Relaxed structures: Fm-3m Ag(110) on C2/c MgGeO3(010)

4 cells of Ag(110) on 1 of MgGeO3(010), with [1-12] along [001]; the film is strained by +2.9% and −0.3% in the plane and −0.8% along its normal. The learned potential PET-MAD placed the film on the substrate, for up to three pairs of terminations. DFT then relaxed up to 6 Å on each side of the interface, with the rest of the substrate held and the rest of the film rigid, and the same atoms of each slab alone.

The interface (Ag32Ge20Mg20O60), relaxed in r2SCAN+rVV10:
132
Lattice="5.1453 0 0 -1.7338 9.4005 0 0 0 48" pbc="T T F"
O 1.494 3.486 7.151
O -0.658 5.922 7.151
Mg 2.992 4.703 7.507
Ge 0.596 2.774 8.399
Ge 0.242 6.63 8.399
O 0.346 1.065 8.531
O 0.494 8.337 8.531
Mg 3.859 -0.001 8.715
O 4.032 3.38 8.662
O 1.95 6.024 8.662
O 1.437 3.389 9.92
O -0.598 6.014 9.921
Mg 1.286 0.001 10.088
O 3.015 1.11 10.128
Ge 3.135 2.847 10.148
Ge 2.848 6.554 10.148
O 2.968 8.291 10.129
Mg 0.419 4.701 11.324
O 3.886 3.601 11.476
O 2.099 5.802 11.478
O 0.393 1.098 11.584
O 0.444 8.304 11.584
Mg 3.858 -0.001 11.75
Ge 1.144 1.875 12.902
O 1.238 3.614 12.949
Mg 2.992 4.7 12.938
O -0.4 5.787 12.949
Ge -0.305 7.525 12.902
O 2.846 1.295 13.119
O 3.138 8.105 13.119
O 0.274 1.295 14.378
O 0.565 8.105 14.378
O 3.811 3.614 14.549
O 2.173 5.787 14.549
Ge 3.717 1.875 14.595
Mg 0.419 4.7 14.559
Ge 2.267 7.525 14.595
Mg 1.286 0 15.79
O 2.967 1.103 15.922
O 3.017 8.297 15.922
O 1.311 3.597 16.008
O -0.472 5.804 16.008
Mg 2.992 4.7 16.14
Ge 0.561 2.825 17.335
Ge 0.277 6.575 17.335
Mg 3.859 0 17.37
O 0.467 1.086 17.381
O 0.372 8.314 17.381
O 4.005 3.405 17.551
O 1.979 5.995 17.551
O 1.432 3.405 18.811
O -0.593 5.995 18.811
Mg 1.286 0 18.992
O 3.04 1.086 18.981
Ge 3.134 2.825 19.028
Ge 2.85 6.575 19.028
O 2.944 8.314 18.981
Mg 0.419 4.7 20.222
O 0.395 1.103 20.44
O 3.884 3.597 20.355
O 2.1 5.804 20.355
O 0.444 8.297 20.44
Mg 3.859 0 20.572
Ge 1.144 1.875 21.767
O 1.238 3.614 21.814
Mg 2.992 4.7 21.803
O -0.4 5.787 21.814
Ge -0.305 7.525 21.767
O 2.846 1.295 21.984
O 3.138 8.105 21.984
O 0.274 1.295 23.243
O 0.565 8.105 23.243
O 3.811 3.614 23.413
Mg 0.419 4.7 23.424
O 2.173 5.787 23.413
Ge 3.717 1.875 23.46
Ge 2.267 7.525 23.46
Mg -0.447 9.399 24.652
O 2.971 1.097 24.781
O 3.014 8.301 24.781
O 1.3 3.599 24.896
O -0.461 5.798 24.896
Mg 2.992 4.699 25.017
Ge 0.526 2.847 26.213
Ge 0.314 6.548 26.215
O 0.447 1.109 26.268
O 0.392 8.287 26.268
Mg 2.125 9.397 26.277
O 3.971 3.406 26.423
O 2.014 5.99 26.424
O 1.397 3.388 27.717
O -0.557 6.005 27.718
O 2.94 1.062 27.802
O 3.044 8.33 27.804
Mg -0.448 9.397 27.773
Ge 3.095 2.765 27.897
Ge 2.889 6.627 27.9
Mg 0.418 4.694 29.001
O 3.979 3.498 29.174
O 2.008 5.884 29.173
Ag -0.376 2.238 31.029
Ag 1.178 7.091 31.038
Ag -0.466 9.364 30.986
Ag 2.973 4.664 31.088
Ag 2.125 2.303 32.34
Ag 0.403 4.662 32.321
Ag 3.824 7.021 32.345
Ag 2.108 9.365 32.339
Ag 4.687 2.309 33.809
Ag 2.975 4.66 33.824
Ag 1.265 7.013 33.813
Ag -0.464 9.361 33.812
Ag 2.121 2.304 35.221
Ag 0.403 4.659 35.221
Ag 3.831 7.013 35.222
Ag 2.11 9.36 35.219
Ag 4.696 2.308 36.647
Ag 2.976 4.658 36.647
Ag 1.256 7.008 36.647
Ag -0.463 9.358 36.647
Ag 2.124 2.306 38.049
Ag 0.404 4.656 38.049
Ag 3.83 7.007 38.049
Ag 2.11 9.357 38.049
Ag 4.695 2.305 39.546
Ag 2.976 4.655 39.546
Ag 1.256 7.005 39.546
Ag -0.464 9.355 39.546
Ag 2.12 2.305 40.835
Ag 0.401 4.655 40.835
Ag 3.826 7.005 40.835
Ag 2.106 9.355 40.835

The strained slab of Fm-3m Ag(110) alone (Ag32), relaxed in r2SCAN+rVV10:
32
Lattice="5.1453 0 0 -1.7338 9.4005 0 0 0 23.04" pbc="T T F"
Ag 4.693 2.297 6.614
Ag 2.965 4.645 6.612
Ag 1.255 6.995 6.612
Ag -0.467 9.349 6.613
Ag 2.12 2.295 7.904
Ag 0.396 4.646 7.903
Ag 3.828 6.996 7.897
Ag 2.107 9.345 7.897
Ag 4.69 2.295 9.403
Ag 2.973 4.647 9.403
Ag 1.252 6.997 9.403
Ag -0.466 9.345 9.404
Ag 2.119 2.294 10.8
Ag 0.403 4.644 10.799
Ag 3.826 6.995 10.799
Ag 2.109 9.346 10.8
Ag 4.692 2.296 12.24
Ag 2.972 4.646 12.24
Ag 1.253 6.996 12.24
Ag -0.467 9.346 12.24
Ag 2.12 2.294 13.643
Ag 0.4 4.644 13.643
Ag 3.826 6.995 13.643
Ag 2.106 9.345 13.643
Ag 4.692 2.293 15.139
Ag 2.972 4.643 15.139
Ag 1.252 6.993 15.139
Ag -0.468 9.343 15.139
Ag 2.117 2.293 16.428
Ag 0.397 4.643 16.428
Ag 3.822 6.993 16.428
Ag 2.103 9.343 16.428
